Relaxed structures from a DFT study of interstitial O inside the layer in free-standing monolayer BiOCl

They can include metastable forms and reference structures, such as a clean host or a free molecule. Learned potentials proposed many of the starting structures, and made any amorphous part.

A slab (Bi50Cl50O51, charge -1, net moment 1 μB), relaxed in HSE06:
151
Lattice="19.2772 0 0 0 19.2772 0 0 0 21" pbc="T T F"
Cl 3.966 3.8 7.616
Cl 15.312 3.804 7.614
Cl 0.007 3.923 7.611
Cl 0.003 7.826 7.634
Cl 7.723 3.829 7.688
Cl 11.558 3.828 7.687
Cl 7.723 7.718 7.674
Cl 11.558 7.718 7.673
Cl 3.909 7.756 7.681
Cl 15.371 7.755 7.679
Cl 0.001 11.569 7.7
Cl 3.863 11.579 7.685
Cl 7.718 11.59 7.674
Cl 11.564 11.59 7.674
Cl 15.417 11.579 7.684
Cl 0 15.436 7.732
Cl 3.837 15.43 7.717
Cl 7.707 15.423 7.691
Cl 11.578 15.426 7.69
Cl 15.444 15.434 7.718
Cl 0.004 19.174 7.7
Cl 3.881 19.212 7.711
Cl 15.4 19.215 7.71
Cl 7.711 19.258 7.693
Cl 11.573 19.259 7.693
Bi 5.815 1.917 9.101
Bi 9.639 1.918 9.105
Bi 13.463 1.916 9.099
Bi 2.024 1.995 9.087
Bi 17.253 1.99 9.089
Bi 1.871 5.715 9.139
Bi 17.405 5.713 9.137
Bi 5.773 5.794 9.091
Bi 9.639 5.783 9.092
Bi 13.506 5.795 9.086
Bi 1.933 9.603 9.08
Bi 5.793 9.647 9.079
Bi 9.639 9.647 9.091
Bi 13.485 9.648 9.078
Bi 17.348 9.603 9.079
Bi 1.937 13.487 9.106
Bi 5.785 13.497 9.105
Bi 9.639 13.499 9.1
Bi 13.495 13.496 9.105
Bi 17.344 13.488 9.106
Bi 5.779 17.345 9.124
Bi 9.639 17.342 9.117
Bi 13.499 17.342 9.122
Bi 1.909 17.388 9.145
Bi 17.373 17.387 9.145
O 0 2.202 10.021
O 2.148 3.846 10.262
O 5.793 3.845 10.332
O 13.486 3.846 10.329
O 17.129 3.846 10.26
O 9.64 3.854 10.348
O 7.713 5.786 10.346
O 11.566 5.786 10.345
O 0 5.912 10.258
O 5.811 7.736 10.344
O 9.64 7.711 10.334
O 13.469 7.736 10.342
O 0.001 9.608 10.339
O 3.883 9.642 10.345
O 15.396 9.641 10.344
O 7.728 9.653 10.347
O 11.552 9.653 10.346
O 9.641 11.581 10.347
O 3.897 1.869 10.384
O 7.723 1.918 10.363
O 11.559 1.917 10.361
O 15.383 1.869 10.384
O 3.907 5.832 10.378
O 15.373 5.833 10.375
O 1.965 7.722 10.377
O 17.315 7.721 10.376
O 1.93 11.549 10.354
O 17.349 11.549 10.353
O 5.794 11.574 10.351
O 13.487 11.573 10.35
O 0.001 13.474 10.366
O 3.855 13.483 10.359
O 7.711 13.501 10.354
O 11.571 13.501 10.354
O 15.425 13.484 10.36
O 1.929 15.4 10.385
O 5.778 15.417 10.372
O 9.641 15.413 10.369
O 13.504 15.419 10.371
O 17.351 15.401 10.385
O 0.002 17.301 10.418
O 7.721 17.33 10.371
O 11.56 17.332 10.37
O 3.847 17.362 10.395
O 15.434 17.366 10.396
O 5.805 19.251 10.387
O 9.64 19.267 10.358
O 13.478 19.252 10.387
O 1.855 0.029 10.46
O 17.427 0.032 10.46
O 0.003 1.953 11.396
Bi 3.871 0.005 11.645
Bi 15.401 -0.002 11.641
Bi 3.866 3.873 11.589
Bi 7.712 3.86 11.61
Bi 11.567 3.862 11.608
Bi 15.407 3.874 11.585
Bi 0 7.662 11.559
Bi 3.884 7.73 11.595
Bi 7.717 7.713 11.603
Bi 11.562 7.713 11.603
Bi 15.393 7.733 11.592
Bi 0.001 11.504 11.607
Bi 3.852 11.554 11.607
Bi 7.711 11.566 11.608
Bi 11.568 11.566 11.608
Bi 15.429 11.554 11.607
Bi 0.002 15.323 11.635
Bi 3.849 15.411 11.629
Bi 7.712 15.416 11.625
Bi 11.567 15.416 11.624
Bi 15.431 15.409 11.629
Bi 7.714 19.271 11.634
Bi 11.563 19.271 11.633
Bi 0.003 19.062 11.8
Bi 19.262 3.731 12.913
Cl 5.872 1.893 13.027
Cl 9.641 1.939 13.023
Cl 13.416 1.896 13.027
Cl 5.856 5.81 13.03
Cl 9.641 5.78 13.012
Cl 13.425 5.81 13.029
Cl 9.641 9.648 13.021
Cl 1.945 9.673 13.027
Cl 5.818 9.658 13.025
Cl 13.463 9.656 13.024
Cl 17.334 9.674 13.027
Cl 1.931 13.466 13.038
Cl 5.788 13.484 13.033
Cl 9.643 13.494 13.031
Cl 13.495 13.486 13.033
Cl 17.347 13.466 13.037
Cl 5.806 17.338 13.045
Cl 9.643 17.328 13.046
Cl 13.481 17.344 13.045
Cl 1.98 5.789 13.146
Cl 1.992 17.255 13.117
Cl 17.289 17.258 13.119
Cl 17.302 5.794 13.166
Cl 2.233 2.009 13.369
Cl 17.059 2.055 13.389

A slab (Bi50Cl50O51, charge -2), relaxed in HSE06:
151
Lattice="19.2772 0 0 0 19.2772 0 0 0 21" pbc="T T F"
Cl 3.928 3.775 7.128
Cl 11.518 3.779 7.118
Cl 15.297 3.816 7.082
Cl 0.046 3.877 7.114
Cl 7.709 7.711 7.139
Cl 0.025 7.843 7.083
Cl 11.504 7.752 7.119
Cl 15.363 7.835 7.082
Cl 0.01 11.595 7.146
Cl 3.871 11.6 7.136
Cl 7.71 11.62 7.129
Cl 11.544 11.625 7.116
Cl 15.405 11.618 7.125
Cl 7.724 -0.001 7.183
Cl 7.718 3.816 7.185
Cl 3.904 7.748 7.158
Cl 0.007 15.45 7.199
Cl 3.825 15.452 7.176
Cl 7.719 15.451 7.158
Cl 11.587 15.468 7.158
Cl 15.439 15.46 7.191
Cl 3.864 19.239 7.218
Cl 15.445 19.225 7.215
Cl 19.26 19.213 7.213
Cl 11.595 19.271 7.19
Bi 17.346 9.62 8.54
Bi 13.466 9.657 8.526
Bi 5.795 1.925 8.646
Bi 9.634 1.94 8.611
Bi 1.996 1.984 8.642
Bi 13.448 1.985 8.619
Bi 17.251 2 8.601
Bi 1.832 5.697 8.642
Bi 5.747 5.776 8.616
Bi 9.62 5.799 8.581
Bi 13.51 5.784 8.573
Bi 17.351 5.775 8.589
Bi 1.937 9.604 8.558
Bi 5.774 9.632 8.568
Bi 9.621 9.656 8.554
Bi 1.942 13.484 8.578
Bi 5.791 13.503 8.581
Bi 9.632 13.516 8.571
Bi 13.493 13.512 8.568
Bi 17.346 13.503 8.57
Bi 5.773 17.374 8.637
Bi 9.635 17.36 8.61
Bi 13.504 17.365 8.615
Bi 1.943 17.361 8.66
Bi 17.403 17.424 8.654
O 19.229 2.194 9.622
O 13.361 3.879 9.734
O 17.162 3.925 9.699
O 19.243 5.923 9.742
O 2.12 3.848 9.776
O 9.653 3.862 9.844
O 7.71 5.779 9.844
O 11.538 5.827 9.833
O 15.382 5.93 9.766
O 5.813 7.729 9.823
O 9.608 7.731 9.798
O 13.427 7.77 9.798
O 17.321 7.761 9.837
O 0.008 9.625 9.803
O 3.881 9.659 9.818
O 7.714 9.669 9.827
O 11.526 9.683 9.798
O 15.384 9.668 9.775
O 1.937 11.562 9.825
O 5.796 11.59 9.821
O 9.628 11.604 9.809
O 13.471 11.588 9.804
O 17.346 11.561 9.813
O 0 13.471 9.826
O 3.863 13.492 9.83
O 7.713 13.521 9.825
O 11.568 13.521 9.821
O 15.418 13.49 9.819
O 13.506 15.433 9.846
O 3.878 1.869 9.922
O 7.728 1.935 9.879
O 11.565 1.898 9.87
O 15.436 1.909 9.941
O 5.774 3.85 9.875
O 3.892 5.825 9.89
O 1.958 7.739 9.855
O 1.934 15.392 9.867
O 5.786 15.424 9.862
O 9.654 15.432 9.851
O 17.351 15.39 9.868
O 0.016 17.28 9.925
O 3.846 17.332 9.879
O 7.726 17.334 9.866
O 11.573 17.362 9.865
O 15.444 17.373 9.9
O 5.832 19.264 9.883
O 9.645 19.269 9.873
O 13.52 19.263 9.914
O 1.854 0.023 10.005
O 17.439 0.027 9.98
O 19.265 1.981 11.006
Bi 0.002 7.656 11.041
Bi 15.371 7.738 11.034
Bi 7.706 0.002 11.141
Bi 11.546 0.002 11.13
Bi 3.778 3.894 11.148
Bi 7.706 3.871 11.115
Bi 11.597 3.911 11.079
Bi 3.838 7.704 11.114
Bi 7.702 7.73 11.082
Bi 11.552 7.737 11.076
Bi 15.419 11.549 11.057
Bi 19.273 11.502 11.07
Bi 3.853 11.553 11.076
Bi 7.707 11.576 11.08
Bi 11.56 11.576 11.064
Bi 19.273 15.303 11.117
Bi 3.865 15.409 11.106
Bi 7.713 15.424 11.111
Bi 11.57 15.419 11.099
Bi 15.437 15.39 11.107
Bi 15.383 19.234 11.132
Bi 3.837 0.056 11.224
Bi 15.614 3.806 11.227
Bi 0.046 19.016 11.352
Cl 5.894 1.875 12.55
Cl 9.66 1.922 12.542
Bi 18.378 3.352 12.543
Cl 5.843 5.828 12.541
Cl 9.627 5.819 12.511
Cl 2.044 5.884 12.512
Cl 13.363 5.914 12.514
Cl 1.948 9.688 12.516
Cl 5.829 9.686 12.519
Cl 9.621 9.687 12.509
Cl 13.438 9.703 12.498
Cl 17.323 9.722 12.498
Cl 1.929 13.453 12.53
Cl 5.804 13.491 12.529
Cl 9.656 13.512 12.522
Cl 13.493 13.497 12.516
Cl 17.334 13.457 12.522
Cl 13.56 1.952 12.562
Cl 1.989 17.23 12.639
Cl 17.331 17.183 12.615
Cl 5.84 17.307 12.564
Cl 9.67 17.331 12.555
Cl 13.524 17.348 12.56
Cl 17.17 6.018 12.701
Cl 2.37 1.735 12.86
Cl 17.892 1.254 13.918

A slab (Bi50Cl50O51, charge +2), relaxed in rev-vdW-DF2:
151
Lattice="19.3842 0 0 0 19.3842 0 0 0 21" pbc="T T F"
Cl 15.354 15.353 7.554
Cl 19.375 15.564 7.821
Cl 15.566 19.373 7.821
Cl 7.727 0.012 7.92
Cl 11.604 0.034 7.882
Cl 11.674 3.84 7.922
Cl 15.633 3.767 7.938
Cl 7.748 3.873 7.926
Cl 0.012 7.727 7.92
Cl 3.873 7.748 7.926
Cl 7.746 7.746 7.917
Cl 11.641 7.709 7.911
Cl 15.521 7.704 7.901
Cl 15.492 11.55 7.854
Cl 0.034 11.603 7.882
Cl 7.71 11.64 7.911
Cl 11.596 11.596 7.879
Cl 3.84 11.673 7.922
Cl 7.704 15.521 7.901
Cl 11.55 15.492 7.854
Cl 3.768 15.632 7.938
Cl 19.368 3.797 7.961
Cl 3.858 3.858 7.963
Cl 19.305 19.305 8.028
Cl 3.797 19.368 7.961
Bi 17.087 17.088 8.599
Bi 17.453 13.437 9.219
Bi 13.51 13.51 9.235
Bi 13.437 17.453 9.219
Bi 9.699 1.942 9.279
Bi 13.583 1.927 9.299
Bi 5.837 1.973 9.324
Bi 17.534 2.013 9.306
Bi 1.973 5.837 9.324
Bi 5.836 5.836 9.294
Bi 9.7 5.815 9.288
Bi 13.579 5.804 9.3
Bi 17.451 5.836 9.303
Bi 17.43 9.649 9.263
Bi 1.942 9.7 9.279
Bi 5.815 9.7 9.287
Bi 9.687 9.688 9.28
Bi 13.558 9.661 9.26
Bi 1.926 13.584 9.299
Bi 5.803 13.579 9.3
Bi 9.661 13.559 9.26
Bi 9.648 17.43 9.263
Bi 2.012 17.535 9.306
Bi 5.835 17.451 9.303
Bi 1.968 1.968 9.417
O 17.432 15.494 10.306
O 15.494 17.43 10.304
O 15.495 9.675 10.544
O 13.545 11.611 10.529
O 17.442 11.598 10.535
O 11.61 13.545 10.529
O 15.5 13.534 10.451
O 19.347 13.546 10.547
O 9.675 15.495 10.544
O 13.533 15.5 10.451
O 11.598 17.442 10.535
O 13.546 19.346 10.547
O 5.832 0.008 10.597
O 9.683 0.002 10.56
O 15.592 1.839 10.59
O 11.644 1.927 10.563
O 3.908 1.962 10.649
O 7.762 1.951 10.589
O 13.614 3.827 10.578
O 1.962 3.908 10.649
O 5.835 3.898 10.598
O 9.711 3.876 10.582
O 17.479 3.885 10.6
O 0.008 5.832 10.597
O 3.898 5.835 10.598
O 7.767 5.822 10.578
O 11.655 5.788 10.573
O 15.521 5.796 10.585
O 9.7 7.744 10.57
O 13.569 7.731 10.561
O 1.951 7.762 10.589
O 5.822 7.766 10.578
O 17.445 7.752 10.578
O 0.002 9.683 10.56
O 3.876 9.71 10.582
O 7.744 9.7 10.57
O 11.624 9.677 10.559
O 1.927 11.644 10.563
O 9.677 11.624 10.559
O 5.788 11.654 10.572
O 3.827 13.614 10.578
O 7.73 13.569 10.561
O 5.796 15.521 10.585
O 1.839 15.592 10.59
O 7.751 17.445 10.578
O 3.885 17.479 10.6
O 17.961 17.962 10.581
O 1.973 0.049 10.745
O 0.049 1.974 10.745
O 19.348 17.679 10.857
O 17.679 19.349 10.857
Bi 15.544 15.544 11.674
Bi 11.613 11.614 11.842
Bi 15.472 11.634 11.805
Bi 19.371 11.595 11.845
Bi 11.633 15.472 11.805
Bi 11.594 19.371 11.845
Bi 3.984 0.012 11.924
Bi 7.784 0.01 11.871
Bi 3.933 3.934 11.9
Bi 7.782 3.891 11.875
Bi 11.635 3.871 11.851
Bi 15.529 3.854 11.868
Bi 0.012 3.985 11.924
Bi 0.01 7.784 11.871
Bi 3.891 7.782 11.875
Bi 7.761 7.761 11.858
Bi 11.632 7.75 11.854
Bi 15.5 7.752 11.861
Bi 3.87 11.636 11.851
Bi 7.75 11.633 11.854
Bi 19.311 15.418 11.871
Bi 3.853 15.529 11.868
Bi 7.751 15.501 11.861
Bi 15.417 19.313 11.871
Bi 0.266 0.267 12.269
Cl 13.582 13.582 13.141
Cl 13.658 1.808 13.224
Cl 9.724 1.924 13.237
Cl 9.726 5.804 13.23
Cl 13.599 5.774 13.223
Cl 1.924 9.723 13.237
Cl 5.804 9.725 13.23
Cl 9.697 9.696 13.222
Cl 13.569 9.696 13.207
Cl 17.435 9.707 13.213
Cl 5.775 13.598 13.223
Cl 9.696 13.568 13.207
Cl 17.414 13.591 13.15
Cl 1.811 13.656 13.223
Cl 9.707 17.435 13.213
Cl 13.591 17.413 13.15
Cl 17.455 1.928 13.302
Cl 5.865 1.953 13.272
Cl 5.841 5.841 13.254
Cl 17.429 5.825 13.251
Cl 1.953 5.865 13.272
Cl 17.289 17.286 13.32
Cl 5.825 17.429 13.251
Cl 1.929 17.455 13.301
Cl 2.028 2.028 13.446

A slab (Bi50Cl50O51, charge +1, net moment 1 μB), relaxed in r2SCAN+rVV10:
151
Lattice="19.2536 0 0 0 19.2536 0 0 0 21" pbc="T T F"
Cl 15.45 3.896 7.744
Cl 19.199 15.367 7.743
Cl 7.699 0.002 7.846
Cl 7.681 3.853 7.839
Cl 11.517 3.886 7.84
Cl 19.249 3.858 7.842
Cl 7.684 7.707 7.838
Cl 11.543 7.715 7.847
Cl 3.853 11.545 7.846
Cl 7.711 11.553 7.838
Cl 3.88 15.372 7.838
Cl 7.716 15.406 7.838
Cl 15.404 15.405 7.843
Cl 3.861 0.016 7.866
Cl 15.421 0.045 7.912
Cl 3.832 3.845 7.86
Cl 3.838 7.702 7.851
Cl 15.413 7.722 7.857
Cl 19.241 7.717 7.856
Cl 15.409 11.544 7.857
Cl 19.237 11.539 7.858
Cl 11.559 11.559 7.852
Cl 11.566 15.415 7.861
Cl 11.536 19.242 7.868
Cl 19.237 19.212 7.908
Bi 17.201 2.208 9.106
Bi 17.45 17.051 9.106
Bi 5.751 1.934 9.2
Bi 9.604 1.952 9.202
Bi 13.441 1.966 9.244
Bi 1.93 5.789 9.242
Bi 5.77 5.791 9.213
Bi 9.6 5.802 9.212
Bi 13.425 5.823 9.243
Bi 17.324 5.884 9.24
Bi 1.93 9.62 9.244
Bi 5.778 9.627 9.225
Bi 9.618 9.633 9.226
Bi 13.465 9.639 9.245
Bi 1.971 13.436 9.243
Bi 17.323 13.374 9.241
Bi 5.796 13.458 9.212
Bi 9.626 13.469 9.214
Bi 13.465 13.47 9.244
Bi 1.956 17.293 9.238
Bi 5.794 17.307 9.201
Bi 9.646 17.326 9.202
Bi 1.889 1.919 9.252
Bi 17.325 9.629 9.251
Bi 13.506 17.34 9.258
O 15.308 2.173 10.394
O 0.089 17.088 10.393
O 9.612 0.008 10.476
O 13.459 0.035 10.544
O 3.839 1.916 10.503
O 7.692 1.935 10.478
O 11.516 1.942 10.511
O 1.918 3.862 10.5
O 5.758 3.856 10.484
O 9.607 3.871 10.48
O 13.39 3.924 10.509
O 17.345 3.914 10.493
O 0.003 5.812 10.502
O 3.85 5.781 10.499
O 7.682 5.782 10.487
O 11.508 5.817 10.495
O 15.385 5.791 10.487
O 1.936 7.709 10.51
O 5.769 7.705 10.49
O 9.602 7.716 10.495
O 13.457 7.709 10.512
O 17.321 7.721 10.526
O 0.007 9.631 10.515
O 3.857 9.63 10.502
O 7.698 9.63 10.494
O 11.539 9.63 10.502
O 15.389 9.629 10.516
O 5.794 11.544 10.495
O 17.329 11.539 10.526
O 1.939 11.551 10.512
O 9.626 11.555 10.491
O 13.461 11.552 10.51
O 3.888 13.443 10.494
O 15.395 13.449 10.503
O 0.011 13.47 10.488
O 7.714 13.478 10.487
O 11.546 13.478 10.5
O 2.005 15.336 10.508
O 17.306 15.349 10.494
O 5.788 15.389 10.479
O 9.637 15.403 10.485
O 13.477 15.397 10.503
O 3.88 17.317 10.507
O 7.704 17.324 10.478
O 11.558 17.343 10.506
O 1.938 19.224 10.538
O 5.785 19.251 10.474
O 16.85 0.466 10.572
O 0.029 1.919 10.577
O 15.363 17.339 10.583
O 17.794 18.788 10.572
Bi 7.698 0.003 11.744
Bi 3.862 3.867 11.742
Bi 7.684 3.856 11.747
Bi 7.712 15.404 11.747
Bi 11.534 15.392 11.745
Bi 11.45 0.032 11.758
Bi 11.502 3.893 11.764
Bi 15.34 3.886 11.753
Bi 19.232 3.889 11.766
Bi 0.014 7.712 11.8
Bi 3.858 7.707 11.775
Bi 7.69 7.708 11.763
Bi 11.517 7.721 11.78
Bi 15.377 7.713 11.791
Bi 0.019 11.546 11.791
Bi 3.879 11.538 11.78
Bi 15.382 11.546 11.801
Bi 7.706 11.552 11.763
Bi 11.537 11.552 11.776
Bi 0.056 15.373 11.753
Bi 3.894 15.367 11.762
Bi 15.418 15.371 11.77
Bi 3.947 19.228 11.755
Bi 0.266 0.158 11.969
Bi 15.131 19.097 11.977
Cl 5.777 1.915 13.136
Cl 9.595 1.917 13.146
Cl 17.388 1.907 13.144
Cl 5.761 5.765 13.138
Cl 9.594 5.79 13.146
Cl 17.341 5.813 13.144
Cl 17.311 13.448 13.145
Cl 5.8 13.471 13.146
Cl 9.634 13.494 13.139
Cl 5.798 17.342 13.144
Cl 9.616 17.342 13.138
Cl 13.451 1.951 13.169
Cl 1.931 5.793 13.15
Cl 13.436 5.808 13.154
Cl 1.929 9.633 13.157
Cl 5.781 9.628 13.151
Cl 9.614 9.633 13.151
Cl 13.467 9.628 13.157
Cl 17.325 9.631 13.153
Cl 1.958 13.453 13.155
Cl 13.465 13.466 13.152
Cl 1.945 17.313 13.168
Cl 17.256 17.346 13.154
Cl 1.935 1.904 13.252
Cl 13.456 17.349 13.257

A slab (Bi50Cl50O51, charge +1, net moment 1 μB), relaxed in rev-vdW-DF2:
151
Lattice="19.3842 0 0 0 19.3842 0 0 0 21" pbc="T T F"
Cl 0.001 4.029 7.742
Cl 0.001 19.231 7.742
Cl 3.846 0.036 7.798
Cl 7.756 0.016 7.84
Cl 11.628 0.016 7.84
Cl 15.538 0.037 7.798
Cl 3.846 3.844 7.798
Cl 15.538 3.844 7.798
Cl 7.756 3.859 7.841
Cl 11.628 3.859 7.841
Cl 3.876 7.739 7.831
Cl 7.754 7.733 7.835
Cl 11.63 7.733 7.835
Cl 15.508 7.738 7.831
Cl 0 7.762 7.842
Cl 0 11.631 7.814
Cl 3.892 11.631 7.808
Cl 7.76 11.629 7.822
Cl 11.624 11.629 7.822
Cl 15.492 11.631 7.808
Cl 0 15.5 7.842
Cl 3.876 15.523 7.83
Cl 7.754 15.526 7.834
Cl 11.631 15.526 7.834
Cl 15.508 15.524 7.831
Bi 2.155 1.938 9.106
Bi 17.226 1.939 9.107
Bi 5.905 1.937 9.241
Bi 9.691 1.937 9.246
Bi 13.477 1.937 9.241
Bi 1.915 5.797 9.22
Bi 5.824 5.824 9.241
Bi 9.692 5.812 9.236
Bi 13.559 5.824 9.241
Bi 17.468 5.798 9.22
Bi 1.956 9.693 9.179
Bi 5.827 9.694 9.197
Bi 9.692 9.689 9.213
Bi 13.557 9.694 9.197
Bi 17.428 9.693 9.179
Bi 1.956 13.571 9.179
Bi 5.827 13.567 9.196
Bi 9.692 13.571 9.213
Bi 13.557 13.567 9.196
Bi 17.428 13.572 9.179
Bi 5.826 17.435 9.24
Bi 9.692 17.446 9.235
Bi 13.558 17.435 9.24
Bi 1.915 17.465 9.221
Bi 17.469 17.466 9.221
O -0.001 1.942 9.908
O 1.901 0.017 10.53
O 5.821 0.004 10.512
O 13.562 0.004 10.512
O 17.482 0.018 10.531
O 3.894 1.938 10.487
O 7.765 1.937 10.531
O 11.617 1.937 10.531
O 15.488 1.938 10.488
O 1.9 3.861 10.529
O 5.82 3.87 10.512
O 9.691 3.881 10.525
O 13.563 3.87 10.512
O 17.483 3.861 10.53
O 3.872 5.807 10.505
O 7.749 5.817 10.513
O 11.634 5.817 10.513
O 15.512 5.807 10.505
O -0.001 5.872 10.528
O 1.938 7.777 10.494
O 5.818 7.752 10.493
O 9.692 7.751 10.506
O 13.566 7.752 10.493
O 17.446 7.777 10.494
O 0 9.713 10.462
O 3.889 9.695 10.475
O 7.755 9.688 10.493
O 11.629 9.688 10.493
O 15.495 9.695 10.475
O 1.948 11.632 10.472
O 5.824 11.63 10.478
O 9.692 11.63 10.489
O 13.56 11.63 10.478
O 17.436 11.632 10.472
O 0 13.551 10.463
O 3.889 13.567 10.475
O 7.755 13.572 10.493
O 11.629 13.572 10.493
O 15.495 13.567 10.475
O 1.938 15.486 10.496
O 5.818 15.508 10.493
O 9.692 15.508 10.507
O 13.566 15.508 10.493
O 17.447 15.487 10.495
O 0 17.393 10.532
O 7.75 17.442 10.513
O 11.634 17.442 10.513
O 3.872 17.453 10.505
O 15.513 17.453 10.505
O 9.692 19.378 10.525
O 0 1.939 11.268
Bi 0 11.632 11.748
Bi 3.863 3.882 11.79
Bi 7.751 3.891 11.816
Bi 11.631 3.891 11.817
Bi 15.519 3.882 11.791
Bi 3.879 7.77 11.761
Bi 7.755 7.765 11.79
Bi 11.628 7.765 11.79
Bi 15.504 7.77 11.761
Bi 0 7.867 11.767
Bi 3.88 11.631 11.755
Bi 7.752 11.63 11.773
Bi 11.631 11.63 11.772
Bi 15.504 11.631 11.754
Bi 0 15.398 11.768
Bi 3.88 15.49 11.762
Bi 7.756 15.494 11.791
Bi 11.628 15.494 11.79
Bi 15.504 15.491 11.762
Bi 3.865 19.376 11.79
Bi 7.752 19.368 11.817
Bi 11.63 19.368 11.817
Bi 15.518 19.377 11.791
Bi 19.382 4.153 11.964
Bi 0 19.112 11.969
Cl 5.815 1.937 13.165
Cl 9.692 1.938 13.183
Cl 13.569 1.937 13.165
Cl 5.808 5.812 13.168
Cl 9.692 5.821 13.179
Cl 13.575 5.813 13.168
Cl 1.959 5.862 13.228
Cl 17.424 5.862 13.228
Cl 1.935 9.711 13.159
Cl 5.815 9.694 13.155
Cl 9.692 9.691 13.163
Cl 13.569 9.694 13.154
Cl 17.448 9.711 13.158
Cl 1.936 13.55 13.16
Cl 5.815 13.565 13.155
Cl 9.692 13.567 13.163
Cl 13.569 13.565 13.155
Cl 17.448 13.55 13.159
Cl 1.961 17.4 13.229
Cl 5.809 17.447 13.169
Cl 9.692 17.438 13.18
Cl 13.576 17.448 13.169
Cl 17.423 17.4 13.23
Cl 2.01 1.938 13.257
Cl 17.375 1.939 13.258

A slab (Bi50Cl50O51), relaxed in rev-vdW-DF2:
151
Lattice="19.3842 0 0 0 19.3842 0 0 0 21" pbc="T T F"
Cl 0.002 4.063 7.68
Cl -0.001 19.199 7.679
Cl 7.764 0.007 7.83
Cl 11.621 0.007 7.83
Cl 3.908 3.91 7.788
Cl 7.763 3.87 7.83
Cl 11.621 3.87 7.83
Cl 15.476 3.912 7.789
Cl 0 7.772 7.831
Cl 3.878 7.754 7.824
Cl 7.758 7.751 7.829
Cl 11.625 7.751 7.829
Cl 15.507 7.753 7.824
Cl 0 11.631 7.814
Cl 3.887 11.631 7.81
Cl 7.758 11.631 7.822
Cl 11.626 11.631 7.822
Cl 15.497 11.631 7.81
Cl -0.001 15.489 7.831
Cl 3.877 15.509 7.824
Cl 7.759 15.51 7.829
Cl 11.625 15.51 7.829
Cl 15.507 15.51 7.824
Cl 3.909 19.352 7.788
Cl 15.474 19.353 7.789
Bi 2.115 1.94 9.085
Bi 17.27 1.938 9.086
Bi 5.884 1.939 9.237
Bi 9.692 1.939 9.24
Bi 13.5 1.938 9.237
Bi 1.92 5.792 9.21
Bi 5.815 5.815 9.236
Bi 9.692 5.817 9.237
Bi 13.569 5.815 9.236
Bi 17.463 5.793 9.21
Bi 1.951 9.69 9.197
Bi 5.822 9.691 9.212
Bi 9.692 9.691 9.222
Bi 13.562 9.692 9.212
Bi 17.434 9.691 9.197
Bi 1.951 13.571 9.197
Bi 5.823 13.57 9.212
Bi 9.692 13.571 9.222
Bi 13.562 13.57 9.213
Bi 17.433 13.571 9.197
Bi 5.816 17.446 9.236
Bi 9.692 17.444 9.237
Bi 13.569 17.447 9.237
Bi 1.922 17.469 9.211
Bi 17.464 17.468 9.212
O 0 1.933 9.785
O 1.906 0.032 10.5
O 5.828 0.003 10.507
O 13.557 0.004 10.508
O 17.479 0.032 10.501
O 3.904 1.938 10.488
O 7.765 1.939 10.522
O 11.62 1.938 10.522
O 15.482 1.938 10.488
O 1.906 3.843 10.499
O 17.48 3.843 10.5
O 5.828 3.874 10.507
O 9.692 3.881 10.517
O 13.557 3.873 10.508
O 0 5.841 10.512
O 3.871 5.809 10.501
O 7.756 5.821 10.515
O 11.629 5.821 10.515
O 15.514 5.808 10.5
O 1.935 7.766 10.494
O 5.817 7.755 10.501
O 9.692 7.758 10.511
O 13.568 7.755 10.501
O 17.449 7.766 10.494
O 0 9.703 10.48
O 3.882 9.695 10.487
O 7.753 9.692 10.502
O 11.631 9.691 10.502
O 15.502 9.694 10.487
O 1.942 11.631 10.486
O 5.819 11.631 10.492
O 9.692 11.63 10.502
O 13.565 11.63 10.492
O 17.442 11.63 10.486
O 0 13.557 10.48
O 3.882 13.567 10.487
O 7.754 13.569 10.502
O 11.631 13.569 10.502
O 15.501 13.567 10.487
O 1.935 15.494 10.494
O 5.817 15.506 10.501
O 9.692 15.503 10.511
O 13.567 15.506 10.502
O 17.449 15.494 10.495
O 0 17.419 10.512
O 7.756 17.44 10.516
O 11.628 17.44 10.516
O 3.871 17.451 10.501
O 15.514 17.452 10.502
O 9.692 19.381 10.517
O 0.003 1.938 11.214
Bi 3.854 0.019 11.79
Bi 15.531 0.018 11.791
Bi 3.854 3.859 11.79
Bi 7.752 3.889 11.805
Bi 11.632 3.889 11.805
Bi 15.529 3.859 11.79
Bi 0 7.823 11.765
Bi 3.875 7.754 11.765
Bi 7.752 7.761 11.79
Bi 11.631 7.761 11.79
Bi 15.508 7.754 11.766
Bi 0 11.631 11.763
Bi 3.878 11.631 11.766
Bi 7.752 11.63 11.781
Bi 11.632 11.631 11.781
Bi 15.506 11.631 11.766
Bi 0.001 15.439 11.765
Bi 3.876 15.507 11.766
Bi 7.753 15.5 11.791
Bi 11.632 15.5 11.791
Bi 15.508 15.508 11.766
Bi 7.752 19.372 11.805
Bi 11.632 19.372 11.805
Bi 19.382 4.052 11.914
Bi 0 19.208 11.915
Cl 5.832 1.938 13.171
Cl 9.692 1.939 13.188
Cl 13.553 1.939 13.171
Cl 1.971 5.847 13.212
Cl 5.812 5.814 13.178
Cl 9.691 5.824 13.192
Cl 13.571 5.814 13.178
Cl 17.412 5.848 13.213
Cl 1.931 9.702 13.172
Cl 5.812 9.697 13.174
Cl 9.692 9.696 13.181
Cl 13.572 9.696 13.174
Cl 17.452 9.701 13.172
Cl 1.931 13.56 13.172
Cl 5.812 13.565 13.174
Cl 9.692 13.565 13.181
Cl 13.572 13.564 13.174
Cl 17.453 13.56 13.172
Cl 1.969 17.414 13.213
Cl 5.812 17.446 13.178
Cl 9.692 17.437 13.193
Cl 13.571 17.447 13.178
Cl 17.413 17.415 13.214
Cl 2.122 1.936 13.32
Cl 17.264 1.938 13.321
